Relaxed crystal structures

SrAg9Zn2 (I41/amd), relaxed in r2SCAN:
{"group": "I4_1/amd", "origin": 2, "cell": {"a": 11.225, "c": 7.223}, "sites": [["Sr", "4a", 0, 0.75, 0.125], ["Ag", "4b", 0, 0.25, 0.375], ["Ag", "32i", 0.1221, 0.0472, 0.1855], ["Zn", "8d", 0, 0, 0.5]]}

Sr2Ag16Hg (R3m), relaxed in r2SCAN:
{"group": "R3m", "cell": {"a": 9.728, "c": 14.09}, "sites": [["Sr", "3a", 0, 0, 0], ["Sr", "3a", 0, 0, 0.3155], ["Ag", "3a", 0, 0, 0.5583], ["Ag", "9b", 0.1641, 0.8359, 0.4888], ["Ag", "9b", 0.1667, 0.8333, 0.1428], ["Ag", "9b", 0.1687, 0.8313, 0.8349], ["Ag", "18c", -0.0002, 0.3014, 0.6551], ["Hg", "3a", 0, 0, 0.7595]]}

Ag4Zn3Al2 (P-1), relaxed in r2SCAN:
{"group": "P-1", "cell": {"a": 4.895, "b": 4.937, "c": 6.978, "alpha": 82.3, "beta": 75.71, "gamma": 59.78}, "sites": [["Ag", "2i", 0.1369, 0.3072, 0.6588], ["Ag", "2i", 0.3396, 0.3295, 0.0039], ["Zn", "1a", 0, 0, 0], ["Zn", "2i", 0.208, 0.0049, 0.3327], ["Al", "2i", 0.4447, 0.6577, 0.6716]]}

Ag13Zn2 (P-1), relaxed in r2SCAN:
{"group": "P-1", "cell": {"a": 6.926, "b": 7.105, "c": 7.141, "alpha": 93.52, "beta": 117.93, "gamma": 117.32}, "sites": [["Ag", "1a", 0, 0, 0], ["Ag", "2i", 0.1527, 0.7361, 0.5521], ["Ag", "2i", 0.1853, 0.1258, 0.7272], ["Ag", "2i", 0.2068, 0.4152, 0.3247], ["Ag", "2i", 0.3393, 0.8555, 0.064], ["Ag", "2i", 0.3884, 0.1269, 0.4564], ["Ag", "2i", 0.468, 0.5961, 0.8161], ["Zn", "2i", 0.073, 0.3956, 0.8968]]}

Ag13Zn2 (C2/m), relaxed in r2SCAN:
{"group": "C2/m", "cell": {"a": 9.547, "b": 8.614, "c": 7.072, "beta": 119.58}, "sites": [["Ag", "2a", 0, 0, 0], ["Zn", "4i", 0.2019, 0, 0.8034], ["Ag", "4i", 0.3966, 0, 0.5984], ["Ag", "4g", 0, 0.3365, 0], ["Ag", "8j", 0.2012, 0.3322, 0.8026], ["Ag", "8j", 0.4025, 0.3358, 0.5987]]}

YAg6Zn6 (Immm), relaxed in r2SCAN:
{"group": "Immm", "cell": {"a": 5.103, "b": 9.136, "c": 9.234}, "sites": [["Y", "2a", 0, 0, 0], ["Ag", "4g", 0, 0.3486, 0], ["Ag", "4h", 0, 0.3023, 0.5], ["Ag", "4i", 0, 0, 0.3477], ["Zn", "4j", 0.5, 0, 0.2263], ["Zn", "8k", 0.25, 0.25, 0.25]]}

Ag8Zn4In (C2/m), relaxed in r2SCAN:
{"group": "C2/m", "cell": {"a": 9.156, "b": 4.218, "c": 11.334, "beta": 98.8}, "sites": [["Ag", "4i", 0.0725, 0, 0.7609], ["Ag", "4i", 0.2437, 0, 0.3202], ["Ag", "4i", 0.3149, 0, 0.0791], ["Ag", "4i", 0.4408, 0, 0.6075], ["Zn", "4i", 0.1431, 0, 0.5376], ["Zn", "4i", 0.3741, 0, 0.8315], ["In", "2a", 0, 0, 0]]}

Ag8Zn4In (C2/m), relaxed in r2SCAN:
{"group": "C2/m", "cell": {"a": 16.294, "b": 4.099, "c": 6.496, "beta": 87.19}, "sites": [["In", "2a", 0, 0, 0], ["Zn", "4i", 0.23, 0, 0.1623], ["Zn", "4i", 0.4598, 0, 0.3242], ["Ag", "4i", 0.6917, 0, 0.47], ["Ag", "4i", 0.9234, 0, 0.6152], ["Ag", "4i", 0.1574, 0, 0.776], ["Ag", "4i", 0.3778, 0, 0.9265]]}

Ag8Zn4Al (C2/m), no spin, relaxed in r2SCAN:
{"group": "C2/m", "cell": {"a": 13.251, "b": 4.528, "c": 6.995, "beta": 96.87}, "sites": [["Al", "2a", 0, 0, 0], ["Zn", "4i", 0.2297, 0, 0.1516], ["Zn", "4i", 0.4642, 0, 0.3092], ["Ag", "4i", 0.689, 0, 0.4805], ["Ag", "4i", 0.9269, 0, 0.6323], ["Ag", "4i", 0.1542, 0, 0.7737], ["Ag", "4i", 0.3841, 0, 0.9272]]}
